Relaxed crystal structures

KLuMnSe3 (Cmcm), relaxed in r2SCAN+rVV10:
{"group": "Cmcm", "cell": {"a": 4.073, "b": 14.46, "c": 10.753}, "sites": [["K", "4c", 0, 0.2553, 0.25], ["Lu", "4a", 0, 0, 0], ["Mn", "4c", 0, 0.5382, 0.25], ["Se", "4c", 0, 0.9349, 0.25], ["Se", "8f", 0, 0.3717, 0.5554]]}

MnSe (P-3m1), relaxed in r2SCAN+rVV10:
{"group": "P-3m1", "cell": {"a": 4.204, "c": 6.333}, "sites": [["Mn", "2d", "1/3", "2/3", 0.8566], ["Se", "2d", "1/3", "2/3", 0.257]]}

MnSe (P4/nmm), relaxed in r2SCAN+rVV10:
{"group": "P4/nmm", "origin": 2, "cell": {"a": 4.218, "c": 5.202}, "sites": [["Mn", "2a", 0.75, 0.25, 0], ["Se", "2c", 0.25, 0.25, 0.2669]]}

MnSe2 (Pa-3), relaxed in r2SCAN+rVV10:
{"group": "Pa-3", "cell": {"a": 6.366}, "sites": [["Mn", "4a", 0, 0, 0], ["Se", "8c", 0.3918, 0.3918, 0.3918]]}

MnSe (P63/mmc), relaxed in r2SCANh:
{"group": "P6_3/mmc", "cell": {"a": 3.832, "c": 6.314}, "sites": [["Mn", "2a", 0, 0, 0], ["Se", "2c", "1/3", "2/3", 0.25]]}

KMn2Se3 (C2/m), relaxed in r2SCAN+rVV10:
{"group": "C2/m", "cell": {"a": 14.271, "b": 5.851, "c": 10.115, "beta": 126.38}, "sites": [["K", "4i", 0.3695, 0, 0.6905], ["Mn", "8j", 0.3147, 0.2471, 0.1869], ["Se", "4i", 0.3559, 0, 0.0207], ["Se", "4i", 0.9905, 0, 0.3727], ["Se", "4i", 0.7529, 0, 0.6935]]}

Lu2Mn2Se5 (C2/m), relaxed in r2SCAN+rVV10:
{"group": "C2/m", "cell": {"a": 13.207, "b": 4.038, "c": 10.005, "beta": 120.62}, "sites": [["Lu", "4i", 0.5928, 0, 0.8975], ["Mn", "4i", 0.2, 0, 0.5695], ["Se", "2a", 0, 0, 0], ["Se", "4i", 0.8049, 0, 0.1831], ["Se", "4i", 0.6008, 0, 0.4048]]}

Lu2Mn3Se6 (C222), relaxed in r2SCAN+rVV10:
{"group": "C222", "cell": {"a": 5.672, "b": 16.92, "c": 5.674}, "sites": [["Mn", "2a", 0, 0, 0], ["Mn", "2b", 0, 0.5, 0], ["Mn", "2d", 0, 0, 0.5], ["Lu", "4k", 0.25, 0.25, 0.2476], ["Se", "4k", 0.25, 0.25, 0.7473], ["Se", "8l", 0.251, 0.0856, 0.2506]]}
